Relaxed structures from a DFT study of interstitial F at the (101) twin boundary in MnP-type NiSi

They can include metastable forms and reference structures, such as a clean host or a free molecule. Learned potentials proposed many of the starting structures, and made any amorphous part.

A slab (112 Ni and 112 Si atoms), relaxed in r2SCAN with the first 40 atoms held:
224
Lattice="6.6893 7.5588 0 -6.6893 7.5588 0 0 0 38.27" pbc="T T F"
Ni -0.835 4.032 16.086
Ni -0.835 11.591 16.086
Ni 2.51 3.987 16.232
Si -2.513 5.596 16.167
Si 0.843 5.596 16.166
Si 4.176 5.596 16.167
Ni 2.51 11.546 16.232
Si 0.843 13.155 16.166
Ni -5.717 7.916 16.297
Ni -2.641 7.917 16.297
Ni 0.972 7.916 16.297
Ni 4.048 7.916 16.297
Ni -2.233 2.606 17.647
Ni 0.563 2.605 17.648
Ni -2.233 10.165 17.647
Ni 0.563 10.163 17.648
Si -0.835 8.24 17.679
Si 5.854 8.24 17.679
Si -4.179 8.942 17.774
Si 2.51 8.942 17.774
Si -4.178 5.164 18.203
Si 2.511 5.164 18.203
Si -0.835 4.461 18.295
Ni -2.232 6.383 18.331
Ni 0.562 6.382 18.329
Ni 4.457 6.383 18.331
Si -0.835 12.02 18.295
Ni 0.562 13.941 18.329
Ni -2.638 4.144 19.686
Ni 0.971 4.143 19.681
Ni -2.638 11.704 19.686
Ni 0.971 11.702 19.681
Si 0.845 1.825 19.814
Ni -4.18 7.777 19.752
Ni 2.509 7.777 19.752
Si -2.514 9.383 19.81
Si 0.845 9.383 19.814
Si 4.175 9.383 19.81
Ni -0.833 7.823 19.89
Ni 5.856 7.823 19.89
Ni -0.835 3.482 6.493
Ni 2.509 3.48 6.496
Si -4.18 5.721 6.548
Si 2.51 5.721 6.548
Ni -5.849 7.279 6.548
Ni -2.511 7.279 6.548
Ni 0.841 7.279 6.548
Ni 4.179 7.279 6.548
Ni -0.835 11.04 6.493
Ni 2.509 11.039 6.496
Si -0.835 5.725 6.55
Si -0.835 13.283 6.55
Si -0.835 1.273 7.085
Si -4.181 8.832 7.094
Si -0.836 8.832 7.085
Si 2.509 8.832 7.094
Si -2.506 3.148 7.88
Si 0.835 3.147 7.88
Si -2.506 10.706 7.88
Si 0.835 10.706 7.88
Si -2.506 6.268 8.539
Si 0.837 6.268 8.538
Si 4.183 6.268 8.539
Si 0.837 13.827 8.538
Ni -0.835 4.716 8.748
Ni 2.51 4.717 8.748
Ni -0.835 12.275 8.748
Ni 2.51 12.276 8.748
Ni 0.831 0.974 8.788
Ni -2.503 8.533 8.788
Ni 0.832 8.533 8.788
Ni 4.187 8.533 8.788
Ni -4.18 6.922 10.15
Ni 2.509 6.922 10.15
Ni -2.508 3.211 10.177
Ni 0.836 3.211 10.177
Ni -0.835 6.919 10.156
Ni 5.854 6.919 10.156
Ni -2.508 10.769 10.177
Ni 0.836 10.769 10.177
Si -0.837 1.619 10.319
Si -4.181 9.183 10.303
Si -0.837 9.177 10.319
Si 2.508 9.183 10.303
Si -0.834 4.713 10.988
Si 2.511 4.719 10.983
Si -0.834 12.272 10.988
Si 2.511 12.278 10.983
Si -5.854 6.637 11.704
Si -2.505 6.638 11.704
Si 0.835 6.637 11.704
Si 4.184 6.638 11.705
Si 0.837 2.176 12.283
Si -2.505 9.734 12.283
Si 0.837 9.735 12.283
Si 4.184 9.734 12.283
Ni -4.18 8.157 12.445
Ni 2.51 8.157 12.445
Ni -0.834 8.155 12.487
Ni 5.856 8.155 12.487
Ni -2.512 4.43 12.55
Ni 0.845 4.431 12.551
Ni -2.512 11.989 12.55
Ni 0.845 11.99 12.551
Ni -0.836 2.787 13.848
Ni -0.836 10.346 13.848
Ni -4.18 10.383 13.854
Ni 2.509 10.383 13.854
Ni -5.858 6.643 13.975
Ni -2.504 6.643 13.975
Ni 0.832 6.643 13.975
Ni 4.186 6.642 13.975
Si -0.836 5.077 14.112
Si -0.835 12.636 14.112
Si -4.18 5.074 14.173
Si 2.51 5.074 14.173
Si -4.18 8.181 14.673
Si 2.51 8.181 14.673
Si -0.835 8.145 14.798
Si 5.854 8.145 14.798
Si 0.834 2.522 15.405
Si -2.506 10.081 15.405
Si 0.834 10.081 15.405
Si 4.183 10.08 15.405
Si -2.505 6.311 20.573
Si 0.837 6.308 20.569
Si 4.185 6.31 20.572
Si 0.83 13.866 20.57
Si -0.833 4.373 21.178
Si -0.834 11.931 21.18
Si 2.508 4.408 21.304
Si 2.508 11.968 21.303
Si -4.185 8.863 21.808
Si 2.516 8.862 21.81
Si -0.842 1.306 21.868
Si -0.828 8.865 21.866
Ni -2.504 2.872 22.016
Ni 0.828 2.87 22.005
Ni -2.503 10.427 22.002
Ni 0.836 10.429 22.006
Ni -4.188 6.613 22.122
Ni -0.828 6.577 22.127
Ni 2.51 6.612 22.125
Ni -0.837 14.135 22.131
Ni -5.863 8.218 23.44
Ni -2.512 8.214 23.422
Ni 0.861 8.219 23.44
Ni -0.826 4.376 23.49
Ni 2.51 4.379 23.534
Ni 4.177 8.221 23.451
Ni -0.833 11.937 23.493
Ni 2.504 11.936 23.533
Si -2.505 5.946 23.657
Si 0.84 5.965 23.694
Si 4.184 5.959 23.682
Si 0.834 13.524 23.694
Si -2.505 2.867 24.289
Si 0.827 2.86 24.272
Si -2.506 10.414 24.263
Si 0.843 10.42 24.273
Si -0.833 0.941 25.029
Si -4.189 8.5 24.979
Si -0.824 8.494 24.976
Si 2.51 8.505 25.033
Si -0.826 5.4 25.636
Si 2.506 5.419 25.649
Si -0.832 12.97 25.635
Si -4.191 5.409 25.651
Ni -2.507 6.99 25.736
Ni 2.505 3.154 25.83
Ni -5.857 6.992 25.833
Ni 0.837 6.992 25.832
Ni 4.182 7 25.787
Ni -0.833 10.71 25.824
Ni -0.829 3.148 25.855
Ni 2.503 10.711 25.859
Ni -2.505 4.726 27.186
Ni 0.855 4.789 27.218
Ni 4.185 4.779 27.188
Ni -4.183 8.469 27.231
Ni -0.829 8.469 27.232
Ni 0.82 12.348 27.219
Ni -0.818 0.937 27.309
Ni 2.495 8.496 27.308
Si 0.847 2.51 27.423
Si -2.506 10.08 27.385
Si 0.828 10.069 27.423
Si 4.183 10.058 27.483
Si -2.506 6.914 27.94
Si 4.183 6.963 28.032
Si -5.84 6.992 28.183
Si 0.825 6.992 28.183
Si -4.182 5.032 28.776
Si -0.831 5.032 28.776
Si 2.518 5.086 28.812
Si -0.842 12.644 28.812
Si -4.062 9.533 29.259
Si -0.952 9.533 29.261
Si -0.812 2.006 29.431
Si 2.486 9.564 29.43
Ni 0.917 3.496 29.475
Ni 0.759 11.055 29.475
Ni -2.508 3.568 29.604
Ni -3.95 7.244 29.612
Ni -1.065 7.245 29.613
Ni -2.508 11.198 29.588
Ni 2.679 7.25 29.683
Ni 5.685 7.251 29.684
Si 4.182 5.791 30.878
Ni -0.463 5.102 30.956
Ni 2.045 5.124 31.038
Ni -0.369 12.685 31.039
Ni 2.138 12.66 30.957
Si -5.778 7.069 31.069
Si 0.765 7.068 31.069
Si -2.507 5.959 31.241
Ni -4.652 9.109 31.28
Ni -0.363 9.107 31.282
Si 4.182 9.403 31.314
Si -2.508 8.364 31.393
Ni -0.367 1.362 31.52
Ni 2.042 8.922 31.519
Si 0.681 3.328 31.784
Si 0.99 10.888 31.785

A slab (1 F, 112 Ni and 112 Si atoms), relaxed in r2SCAN with the first 40 atoms held:
225
Lattice="6.6893 7.5588 0 -6.6893 7.5588 0 0 0 38.27" pbc="T T F"
Ni -0.835 4.032 16.086
Ni -0.835 11.591 16.086
Ni 2.51 3.987 16.232
Si -2.513 5.596 16.167
Si 0.843 5.596 16.166
Si 4.176 5.596 16.167
Ni 2.51 11.546 16.232
Si 0.843 13.155 16.166
Ni -5.717 7.916 16.297
Ni -2.641 7.917 16.297
Ni 0.972 7.916 16.297
Ni 4.048 7.916 16.297
Ni -2.233 2.606 17.647
Ni 0.563 2.605 17.648
Ni -2.233 10.165 17.647
Ni 0.563 10.163 17.648
Si -0.835 8.24 17.679
Si 5.854 8.24 17.679
Si -4.179 8.942 17.774
Si 2.51 8.942 17.774
Si -4.178 5.164 18.203
Si 2.511 5.164 18.203
Si -0.835 4.461 18.295
Ni -2.232 6.383 18.331
Ni 0.562 6.382 18.329
Ni 4.457 6.383 18.331
Si -0.835 12.02 18.295
Ni 0.562 13.941 18.329
Ni -2.638 4.144 19.686
Ni 0.971 4.143 19.681
Ni -2.638 11.704 19.686
Ni 0.971 11.702 19.681
Si 0.845 1.825 19.814
Ni -4.18 7.777 19.752
Ni 2.509 7.777 19.752
Si -2.514 9.383 19.81
Si 0.845 9.383 19.814
Si 4.175 9.383 19.81
Ni -0.833 7.823 19.89
Ni 5.856 7.823 19.89
F -0.837 4.948 5.146
Ni -0.835 3.364 6.453
Ni 2.529 3.471 6.509
Si -4.231 5.678 6.504
Si 2.562 5.69 6.509
Si -0.84 5.946 6.506
Ni -0.837 11.018 6.48
Ni 2.49 11.02 6.509
Si -0.83 13.277 6.544
Ni -5.825 7.284 6.557
Ni -2.649 7.295 6.575
Ni 0.968 7.297 6.574
Ni 4.167 7.287 6.558
Si -0.84 8.784 7.04
Si -0.83 1.241 7.107
Si -4.222 8.864 7.146
Si 2.549 8.856 7.154
Si -2.504 3.153 7.88
Si 0.834 3.155 7.881
Si -2.487 10.7 7.886
Si 0.814 10.697 7.884
Si -2.547 6.258 8.543
Si 0.873 6.259 8.54
Si 4.2 6.268 8.544
Si 0.823 13.825 8.543
Ni 2.531 4.716 8.748
Ni -0.836 4.753 8.663
Ni 2.488 12.27 8.748
Ni 0.802 0.978 8.807
Ni -2.488 8.523 8.783
Ni 0.812 8.523 8.783
Ni 4.221 8.537 8.808
Ni -0.834 12.265 8.757
Ni -0.836 6.905 10.129
Ni -2.513 3.21 10.172
Ni 0.842 3.212 10.172
Ni -4.199 6.92 10.154
Ni 2.526 6.92 10.153
Ni 5.856 6.918 10.17
Ni -2.502 10.759 10.178
Ni 0.829 10.758 10.177
Si -0.835 1.627 10.348
Si -4.174 9.177 10.299
Si -0.838 9.164 10.332
Si 2.501 9.176 10.295
Si -0.835 4.71 10.941
Si 2.517 4.713 10.985
Si -0.834 12.267 10.995
Si 2.504 12.271 10.984
Si -5.856 6.63 11.716
Si -2.506 6.637 11.691
Si 0.835 6.637 11.691
Si 4.187 6.632 11.715
Si 0.84 2.176 12.286
Si -2.504 9.729 12.288
Si 0.835 9.729 12.286
Si 4.181 9.733 12.286
Ni -4.179 8.155 12.447
Ni 2.51 8.155 12.446
Ni -2.503 4.43 12.536
Ni 0.836 4.431 12.536
Ni -0.834 8.144 12.487
Ni 5.856 8.156 12.495
Ni -2.513 11.985 12.557
Ni 0.846 11.985 12.558
Ni -0.836 2.786 13.85
Ni -0.835 10.346 13.852
Ni -4.182 10.383 13.854
Ni 2.51 10.382 13.854
Ni -5.855 6.642 13.981
Ni -2.5 6.64 13.967
Ni 0.827 6.641 13.968
Ni 4.183 6.641 13.98
Si -0.836 5.074 14.109
Si -0.835 12.636 14.114
Si -4.174 5.073 14.17
Si 2.503 5.074 14.17
Si -4.178 8.179 14.673
Si 2.508 8.179 14.673
Si -0.836 8.145 14.798
Si 5.854 8.145 14.802
Si 0.834 2.522 15.406
Si -2.506 10.08 15.405
Si 0.835 10.08 15.405
Si 4.183 10.08 15.406
Si -2.505 6.31 20.572
Si 0.834 6.307 20.57
Si 4.185 6.311 20.572
Si 0.834 13.866 20.57
Si -0.834 4.372 21.178
Si -0.834 11.931 21.178
Si 2.508 4.408 21.302
Si 2.508 11.967 21.302
Si -4.18 8.863 21.809
Si 2.51 8.863 21.81
Si -0.835 1.306 21.867
Si -0.835 8.865 21.867
Ni -2.504 2.869 22.01
Ni 0.832 2.871 22.005
Ni -2.504 10.428 22.01
Ni 0.832 10.429 22.004
Ni -4.183 6.613 22.123
Ni -0.834 6.577 22.128
Ni 2.506 6.613 22.123
Ni -0.834 14.136 22.128
Ni -5.845 8.218 23.443
Ni -2.513 8.216 23.438
Ni 0.844 8.218 23.443
Ni 4.177 8.216 23.439
Ni -0.828 4.377 23.49
Ni 2.505 4.378 23.531
Ni -0.828 11.936 23.49
Ni 2.505 11.936 23.531
Si -2.505 5.95 23.668
Si 0.837 5.966 23.691
Si 4.184 5.95 23.669
Si 0.837 13.525 23.692
Si -2.506 2.86 24.275
Si 0.835 2.861 24.274
Si -2.506 10.419 24.275
Si 0.835 10.42 24.274
Si -0.828 0.939 25.005
Si -4.185 8.503 25.01
Si -0.828 8.498 25.005
Si 2.504 8.503 25.01
Si -4.188 5.414 25.646
Si -0.829 5.405 25.632
Si 2.501 5.414 25.646
Si -0.829 12.964 25.632
Ni -0.836 3.151 25.838
Ni 2.509 3.154 25.843
Ni -5.855 6.988 25.838
Ni -2.508 6.994 25.758
Ni 0.834 6.988 25.838
Ni 4.182 6.994 25.758
Ni -0.836 10.71 25.838
Ni 2.509 10.713 25.844
Ni -2.505 4.74 27.178
Ni 4.184 4.74 27.178
Ni 0.837 4.794 27.214
Ni 0.837 12.353 27.214
Ni -4.193 8.472 27.277
Ni -0.821 8.472 27.275
Ni 2.496 8.472 27.277
Ni 5.869 8.472 27.275
Si 0.838 2.508 27.406
Si -2.508 10.057 27.443
Si 0.837 10.067 27.406
Si 4.182 10.056 27.443
Si -2.506 6.923 27.981
Si 4.183 6.924 27.981
Si -5.852 6.98 28.199
Si 0.837 6.98 28.199
Si -4.161 5.038 28.79
Si -0.852 5.038 28.791
Si 2.528 5.038 28.79
Si -0.852 12.597 28.791
Si -0.847 1.982 29.34
Si -4.17 9.539 29.348
Si -0.847 9.541 29.34
Si 2.519 9.54 29.348
Ni 0.838 3.504 29.449
Ni 0.837 11.063 29.449
Ni -2.508 3.543 29.617
Ni -2.509 11.102 29.617
Ni -3.929 7.231 29.693
Ni -1.084 7.233 29.693
Ni 2.761 7.231 29.693
Ni 5.605 7.233 29.694
Ni -0.411 5.07 30.995
Ni 2.09 5.072 30.994
Si -2.505 5.746 30.986
Si 4.184 5.746 30.986
Ni -0.411 12.629 30.996
Ni 2.09 12.631 30.994
Si -5.852 7.019 31.051
Si 0.837 7.019 31.05
Si -2.503 8.928 31.166
Si 4.186 8.93 31.165
Ni -0.337 1.406 31.415
Ni -4.667 8.956 31.427
Ni -0.337 8.966 31.414
Ni 2.023 8.955 31.427
Si 0.848 3.301 31.797
Si 0.849 10.86 31.797

A slab (1 F, 112 Ni and 112 Si atoms), relaxed in r2SCAN with the first 40 atoms held:
225
Lattice="6.6893 7.5588 0 -6.6893 7.5588 0 0 0 38.27" pbc="T T F"
Ni -0.835 4.032 16.086
Ni -0.835 11.591 16.086
Ni 2.51 3.987 16.232
Si -2.513 5.596 16.167
Si 0.843 5.596 16.166
Si 4.176 5.596 16.167
Ni 2.51 11.546 16.232
Si 0.843 13.155 16.166
Ni -5.717 7.916 16.297
Ni -2.641 7.917 16.297
Ni 0.972 7.916 16.297
Ni 4.048 7.916 16.297
Ni -2.233 2.606 17.647
Ni 0.563 2.605 17.648
Ni -2.233 10.165 17.647
Ni 0.563 10.163 17.648
Si -0.835 8.24 17.679
Si 5.854 8.24 17.679
Si -4.179 8.942 17.774
Si 2.51 8.942 17.774
Si -4.178 5.164 18.203
Si 2.511 5.164 18.203
Si -0.835 4.461 18.295
Ni -2.232 6.383 18.331
Ni 0.562 6.382 18.329
Ni 4.457 6.383 18.331
Si -0.835 12.02 18.295
Ni 0.562 13.941 18.329
Ni -2.638 4.144 19.686
Ni 0.971 4.143 19.681
Ni -2.638 11.704 19.686
Ni 0.971 11.702 19.681
Si 0.845 1.825 19.814
Ni -4.18 7.777 19.752
Ni 2.509 7.777 19.752
Si -2.514 9.383 19.81
Si 0.845 9.383 19.814
Si 4.175 9.383 19.81
Ni -0.833 7.823 19.89
Ni 5.856 7.823 19.89
Ni -0.835 3.484 6.492
Ni 2.509 3.48 6.496
Si -4.182 5.72 6.547
Si -0.836 5.727 6.55
Si 2.513 5.721 6.547
Ni -5.851 7.279 6.547
Ni -2.514 7.28 6.548
Ni 0.843 7.28 6.547
Ni 4.182 7.279 6.548
Ni -0.835 11.038 6.492
Ni 2.509 11.038 6.495
Si -0.835 13.281 6.548
Si -0.835 1.275 7.083
Si -4.183 8.832 7.093
Si -0.836 8.83 7.086
Si 2.512 8.832 7.094
Si -2.506 3.148 7.88
Si 0.835 3.148 7.88
Si -2.506 10.706 7.88
Si 0.836 10.705 7.879
Si -2.507 6.268 8.538
Si 0.838 6.268 8.537
Si 4.184 6.268 8.538
Si 0.836 13.827 8.538
Ni -0.835 4.718 8.748
Ni 2.51 4.717 8.747
Ni -0.834 12.274 8.748
Ni 2.509 12.276 8.747
Ni 0.83 0.975 8.788
Ni -2.504 8.533 8.788
Ni 0.832 8.533 8.788
Ni 4.189 8.534 8.787
Ni -4.181 6.922 10.149
Ni 2.51 6.922 10.149
Ni -2.508 3.211 10.177
Ni 0.836 3.211 10.177
Ni -0.835 6.919 10.155
Ni 5.854 6.919 10.155
Ni -2.508 10.769 10.177
Ni 0.836 10.769 10.177
Si -0.837 1.619 10.32
Si -4.182 9.183 10.303
Si -0.837 9.177 10.319
Si 2.509 9.183 10.303
Si -0.834 4.714 10.987
Si 2.511 4.719 10.983
Si -0.834 12.272 10.987
Si 2.511 12.278 10.982
Si -5.854 6.637 11.704
Si -2.505 6.638 11.704
Si 0.836 6.638 11.704
Si 4.184 6.638 11.705
Si 0.837 2.176 12.283
Si -2.505 9.734 12.283
Si 0.837 9.735 12.282
Si 4.184 9.734 12.283
Ni -4.18 8.157 12.445
Ni 2.51 8.157 12.445
Ni -0.834 8.156 12.487
Ni 5.856 8.156 12.487
Ni -2.512 4.431 12.55
Ni 0.845 4.431 12.55
Ni -2.512 11.989 12.55
Ni 0.845 11.99 12.55
Ni -0.836 2.787 13.848
Ni -0.836 10.346 13.848
Ni -4.18 10.383 13.854
Ni 2.509 10.383 13.854
Ni -5.858 6.643 13.975
Ni -2.504 6.643 13.975
Ni 0.832 6.643 13.975
Ni 4.186 6.643 13.975
Si -0.835 5.077 14.112
Si -0.835 12.636 14.112
Si -4.18 5.074 14.173
Si 2.51 5.074 14.173
Si -4.18 8.181 14.673
Si 2.51 8.181 14.673
Si -0.835 8.145 14.797
Si 5.854 8.145 14.798
Si 0.835 2.522 15.405
Si -2.506 10.081 15.405
Si 0.834 10.081 15.405
Si 4.183 10.081 15.405
Si -2.505 6.309 20.571
Si 0.833 6.308 20.569
Si 4.185 6.311 20.571
Si 0.834 13.867 20.569
Si -0.832 4.371 21.178
Si -0.833 11.931 21.176
Si 2.508 4.409 21.301
Si 2.507 11.965 21.302
Si -4.179 8.862 21.812
Si 2.508 8.864 21.813
Si -0.833 1.306 21.87
Si -0.835 8.863 21.87
Ni -2.503 2.869 22.01
Ni 0.834 2.869 22.011
Ni -2.504 10.429 22.008
Ni 0.83 10.428 22.011
Ni -4.182 6.612 22.121
Ni -0.834 6.576 22.126
Ni 2.506 6.614 22.119
Ni -0.833 14.137 22.125
Ni -2.513 8.219 23.438
Ni 4.177 8.22 23.437
Ni -0.827 4.375 23.487
Ni 2.507 4.376 23.526
Ni -5.842 8.222 23.45
Ni 0.842 8.222 23.45
Ni -0.83 11.935 23.484
Ni 2.504 11.934 23.529
Si -2.505 5.951 23.667
Si 0.839 5.966 23.683
Si 4.184 5.954 23.666
Si 0.835 13.525 23.684
Si -2.506 2.862 24.278
Si 0.84 2.864 24.287
Si -2.505 10.422 24.275
Si 0.83 10.424 24.287
Si -0.832 0.94 25.017
Si -4.177 8.505 25.027
Si -0.836 8.5 25.022
Si 2.509 8.504 25.022
Si -4.184 5.412 25.636
Si -0.833 5.403 25.621
Si 2.506 5.414 25.634
Si -0.833 12.964 25.62
Ni -0.839 3.148 25.842
Ni -5.853 6.995 25.824
Ni -2.507 6.99 25.76
Ni 0.832 6.995 25.824
Ni 4.183 6.993 25.763
Ni -0.849 10.708 25.85
Ni 2.511 10.71 25.847
Ni 2.522 3.153 25.854
Ni -2.504 4.734 27.174
Ni 0.836 4.793 27.176
Ni 4.185 4.752 27.18
Ni 0.837 12.352 27.176
Ni -0.82 0.944 27.29
Ni -4.171 8.504 27.295
Ni -0.842 8.503 27.295
Ni 2.496 8.504 27.29
Si 0.853 2.507 27.411
Si 0.821 10.066 27.412
Si -2.506 10.082 27.51
Si 4.183 10.065 27.479
Si -2.506 6.93 27.988
Si 4.183 6.958 27.992
Si -5.839 7.002 28.163
Si 0.823 7.002 28.163
Si -4.176 5.055 28.747
Si -0.837 5.055 28.749
Si 2.51 5.079 28.734
Si -0.833 12.638 28.736
Si -0.823 2.009 29.436
Ni 0.857 3.545 29.387
Si 2.496 9.568 29.438
Ni 0.818 11.104 29.387
Si -4.128 9.562 29.508
Si -0.888 9.562 29.507
Ni -2.508 3.608 29.608
Ni -4.001 7.221 29.614
Ni -1.014 7.222 29.616
Ni 2.672 7.243 29.618
Ni 5.691 7.244 29.62
Ni -2.508 11.218 29.633
Si 4.182 5.901 30.846
Si -2.507 5.892 30.902
Ni -0.434 5.033 30.965
Ni 2.109 5.062 30.95
Si -5.835 6.971 31.039
Si 0.82 6.971 31.04
Ni -0.435 12.62 30.952
Ni 2.109 12.593 30.964
Si 4.183 9.546 31.363
Ni -0.391 1.284 31.506
Ni -4.547 8.828 31.543
Ni -0.466 8.83 31.542
Ni 2.068 8.841 31.508
Si 0.891 3.128 31.633
Si 0.788 10.686 31.633
Si -2.507 9.894 31.689
F -2.508 10.914 32.95
